Relaxed structures from a DFT study of these cases:
- a single Ir adatom on bare monoclinic HfO2(-111)
- a 2-atom Ir cluster on bare monoclinic HfO2(-111)
- a 3-atom Ir cluster on bare monoclinic HfO2(-111)
- a 4-atom Ir cluster on bare monoclinic HfO2(-111)
- a 5-atom Ir cluster on bare monoclinic HfO2(-111)
- a 6-atom Ir cluster on bare monoclinic HfO2(-111)

They can include metastable forms and reference structures, such as a clean host or a free molecule. Learned potentials proposed many of the starting structures, and made any amorphous part.

A slab (Hf36Ir6O72, net moment 4 μB), relaxed in rev-vdW-DF2 with the first 36 atoms held:
114
Lattice="11.8704 0 0 -4.9449 11.0328 0 0 0 27.3" pbc="T T F"
O 7.924 3.174 2
O 2.319 6.852 2
O -3.286 10.529 2
O 10.59 0.416 2.448
O 4.985 4.093 2.448
O -0.62 7.771 2.448
O 4.385 0.5 2.553
O -1.22 4.177 2.553
O 5.045 7.855 2.553
O 8.164 0.628 2.949
Hf 9.442 2.306 2.904
O 2.559 4.306 2.949
Hf 3.837 5.984 2.904
O -3.046 7.983 2.949
Hf -1.768 9.662 2.904
O 1.771 1.988 3.136
O 8.036 5.665 3.136
O 2.431 9.343 3.136
Hf 3.79 2.556 3.16
Hf -1.815 6.234 3.16
Hf 4.451 9.911 3.16
Hf 6.25 0.095 3.445
Hf 0.579 0.316 3.425
Hf 0.645 3.772 3.445
Hf 6.844 3.994 3.425
Hf 6.91 7.45 3.445
Hf 1.239 7.671 3.425
O 5.826 2.098 3.943
O 0.221 5.776 3.943
O 6.486 9.454 3.943
O -0.571 2.208 4.154
O 5.695 5.886 4.154
O 0.09 9.564 4.154
O 8.513 3.06 4.492
O 2.908 6.738 4.492
O -2.697 10.416 4.492
O -1.861 6.575 5.144
O 4.378 10.261 5.119
O 3.725 2.884 5.156
O 6.63 0.191 5.504
O 1.041 3.862 5.52
O 7.296 7.504 5.51
O 0.226 0.283 5.734
O 6.493 3.94 5.748
O 0.892 7.61 5.759
Hf 5.475 2.021 6.049
Hf -0.111 5.702 6.044
Hf 6.141 9.391 6.061
O -1.397 4.109 6.195
O 4.88 7.767 6.234
O 4.223 0.426 6.253
Hf -0.284 2.24 6.306
Hf 5.977 5.92 6.304
Hf 0.391 9.603 6.321
Hf 8.535 3.53 6.482
Hf 2.935 7.211 6.52
Hf -2.677 10.879 6.524
O 9.639 1.697 6.626
O 4.022 5.344 6.586
O -1.531 9.019 6.605
Hf 8.374 0.065 6.759
Hf 2.767 3.746 6.788
Hf -2.831 7.456 6.762
O 1.76 1.832 7.097
O 8.034 5.514 7.075
O 2.42 9.189 7.072
O -3.934 9.276 7.195
O 7.203 1.918 7.321
O 1.624 5.595 7.346
O 5.085 10.237 7.575
O 4.526 2.9 7.703
O -1.082 6.52 7.684
O -0.233 2.817 8.331
O 5.964 6.221 8.372
O 0.414 10.026 8.374
O 8.783 3.606 8.631
O 3.271 7.282 8.699
O -2.336 10.957 8.698
O 2.42 3.638 8.911
O -3.2 7.36 8.857
O 3.09 11.025 8.915
O 0.118 0.156 9.079
Hf 7.713 5.42 9.281
O 6.224 8.757 9.304
Hf 1.402 1.714 9.359
Hf 7.549 2.006 9.365
Hf 2.023 5.67 9.399
Hf 2.059 9.146 9.421
Hf -3.708 9.381 9.382
Hf 5.133 10.653 9.645
Hf 4.465 3.261 9.69
Hf -1.103 6.85 9.655
O 0.917 7.431 9.695
O 6.484 3.804 9.758
O 5.638 1.477 9.884
Hf -1.279 3.518 9.866
Hf 5.059 7.203 9.923
O 0.135 5.092 9.979
Hf -0.535 10.803 10.027
O -1.485 8.829 10.139
O 9.411 1.712 10.25
O 3.878 5.269 10.3
O -2.35 5.329 10.356
O 3.23 1.801 10.59
O 3.949 9.02 10.556
O 0.12 2.474 10.927
O 6.648 6.231 10.932
O 1.043 9.966 10.88
Ir -2.783 9.143 11.781
Ir 2.167 0.569 11.899
Ir 11.487 0.786 11.964
Ir 7.145 7.74 12.116
Ir 5.474 9.575 12.094
Ir -4.35 10.038 13.429
